Relaxed structures from a DFT study of a free-standing (100) film of 6 cation layers cut from antipolar orthorhombic (Pbca) HfO2; indexed on a 10.0 × 5.2 × 5.0 Å cell, with 4 H2O taken up on each face per 26 Å² cell

They can include metastable forms, forms that only their symmetry keeps from distorting, and reference structures, such as a clean host or a free molecule. Many lattices were held, and may come from another functional. Learned potentials proposed many of the starting structures, and made any amorphous part.

A film (16 H, 12 Hf and 32 O atoms), relaxed in r2SCAN+rVV10:
60
Lattice="5.0416 0 0 0 5.2154 0 0 0 34.2" pbc="T T F"
H 0.587 3.814 7.02
H 3.108 4.007 7.018
O 1.489 3.857 7.4
O 4.01 3.964 7.398
H 3.981 3.118 7.905
H 1.461 4.705 7.904
H 2.39 1.092 8.958
H 4.911 1.519 8.959
H 1.717 3.199 9.101
H 4.238 4.628 9.1
O 1.532 0.664 9.15
O 4.053 1.947 9.151
O 1.872 3.263 10.07
O 4.392 4.565 10.07
Hf 3.768 2.771 10.967
Hf 1.247 5.057 10.967
O 2.542 1.234 11.88
O 0.022 1.379 11.879
O 0.004 3.875 12.338
O 2.525 3.954 12.338
Hf 3.816 0.177 13.261
Hf 1.296 2.437 13.261
O 0.658 0.655 14.2
O 3.179 1.959 14.2
O 0.654 3.263 15.009
O 3.175 4.567 15.009
Hf 3.81 2.793 15.949
Hf 1.289 5.038 15.949
O 5.032 1.248 16.869
O 2.511 1.368 16.868
O 2.535 3.856 17.331
O 0.014 3.976 17.331
Hf 3.757 0.185 18.251
Hf 1.236 2.431 18.251
O 1.872 0.656 19.191
O 4.392 1.961 19.191
O 1.868 3.265 20
O 4.389 4.568 20
Hf 3.751 2.787 20.938
Hf 1.23 5.046 20.938
O 0.001 1.349 21.862
O 2.522 1.269 21.862
O 5.025 3.844 22.32
O 2.504 3.989 22.32
Hf 3.8 0.166 23.233
Hf 1.279 2.453 23.233
O 0.654 0.659 24.131
O 3.175 1.96 24.13
O 0.994 3.278 25.048
O 3.515 4.558 25.049
H 0.809 0.596 25.1
H 3.33 2.024 25.099
H 0.135 3.705 25.24
H 2.656 4.131 25.241
H 3.588 0.517 26.297
H 1.069 2.109 26.295
O 1.04 1.263 26.802
O 3.561 1.364 26.8
H 1.942 1.219 27.182
H 4.463 1.408 27.18

A film (16 H, 12 Hf and 32 O atoms), relaxed in r2SCAN+rVV10:
60
Lattice="5.0416 0 0 0 5.2154 0 0 0 34.2" pbc="T T F"
H 0.586 3.819 7.008
H 3.107 4.013 7.01
O 1.488 3.861 7.389
O 4.008 3.97 7.391
H 3.98 3.122 7.895
H 1.459 4.708 7.895
H 4.913 1.521 8.95
H 2.392 1.093 8.95
O 1.534 0.665 9.143
O 4.055 1.949 9.142
H 1.718 3.199 9.092
H 4.238 4.63 9.092
O 1.873 3.263 10.061
O 4.394 4.565 10.062
Hf 3.769 2.771 10.958
Hf 1.248 5.057 10.958
O 2.543 1.234 11.871
O 0.023 1.379 11.872
O 0.004 3.874 12.329
O 2.525 3.953 12.329
Hf 3.817 0.177 13.253
Hf 1.296 2.436 13.254
O 0.658 0.654 14.192
O 3.179 1.957 14.192
O 0.654 3.261 15.001
O 3.174 4.566 15.001
Hf 3.809 2.791 15.941
Hf 1.289 5.037 15.941
O 5.031 1.246 16.861
O 2.511 1.366 16.861
O 2.534 3.854 17.324
O 0.014 3.974 17.324
Hf 3.756 0.183 18.243
Hf 1.235 2.429 18.243
O 1.87 0.654 19.183
O 4.391 1.959 19.183
O 1.866 3.263 19.992
O 4.387 4.566 19.992
Hf 3.749 2.785 20.93
Hf 1.228 5.044 20.931
O 2.519 1.268 21.854
O 5.04 1.346 21.854
O 5.023 3.841 22.313
O 2.502 3.988 22.313
Hf 3.798 0.164 23.225
Hf 1.277 2.45 23.225
O 0.654 0.653 24.12
O 3.175 1.961 24.12
O 1 3.264 25.047
O 3.521 4.565 25.047
H 0.782 0.597 25.095
H 3.303 2.017 25.095
H 0.143 3.694 25.238
H 2.664 4.136 25.239
H 3.542 0.531 26.296
H 1.021 2.084 26.294
O 1.01 1.235 26.799
O 3.531 1.38 26.801
H 0.112 1.242 27.191
H 2.632 1.374 27.192

A film (16 H, 12 Hf and 32 O atoms), relaxed in r2SCAN+rVV10:
60
Lattice="5.0416 0 0 0 5.2154 0 0 0 34.2" pbc="T T F"
H 2.417 3.845 7.006
H 4.937 3.971 7.003
O 1.517 3.84 7.396
O 4.038 3.978 7.393
H 4.026 3.13 7.9
H 1.504 4.69 7.899
H 2.377 1.086 8.956
H 4.898 1.522 8.956
O 1.519 0.656 9.146
O 4.04 1.953 9.146
H 1.74 3.205 9.097
H 4.262 4.619 9.097
O 1.868 3.26 10.072
O 4.388 4.565 10.072
Hf 3.765 2.77 10.968
Hf 1.244 5.055 10.968
O 2.54 1.232 11.88
O 0.019 1.378 11.879
O 0.002 3.874 12.339
O 2.523 3.952 12.339
Hf 3.815 0.176 13.262
Hf 1.294 2.435 13.262
O 0.656 0.654 14.2
O 3.177 1.957 14.2
O 0.653 3.261 15.01
O 3.174 4.566 15.009
Hf 3.809 2.791 15.949
Hf 1.288 5.037 15.949
O 5.031 1.246 16.869
O 2.51 1.367 16.869
O 2.534 3.854 17.332
O 0.013 3.974 17.331
Hf 3.756 0.184 18.251
Hf 1.235 2.43 18.252
O 1.871 0.655 19.191
O 4.391 1.96 19.191
O 1.867 3.263 20
O 4.388 4.566 20
Hf 3.75 2.785 20.938
Hf 1.229 5.044 20.939
O 0 1.346 21.861
O 2.52 1.268 21.861
O 5.025 3.842 22.321
O 2.504 3.988 22.321
Hf 3.799 0.165 23.233
Hf 1.279 2.45 23.233
O 0.655 0.655 24.129
O 3.176 1.96 24.129
H 0.781 0.603 25.105
H 3.302 2.013 25.105
O 1.003 3.268 25.053
O 3.524 4.563 25.054
H 0.146 3.699 25.243
H 2.667 4.133 25.244
H 3.538 0.525 26.302
H 1.017 2.094 26.302
O 1.004 1.246 26.808
O 3.524 1.375 26.806
H 0.104 1.251 27.197
H 2.624 1.37 27.195
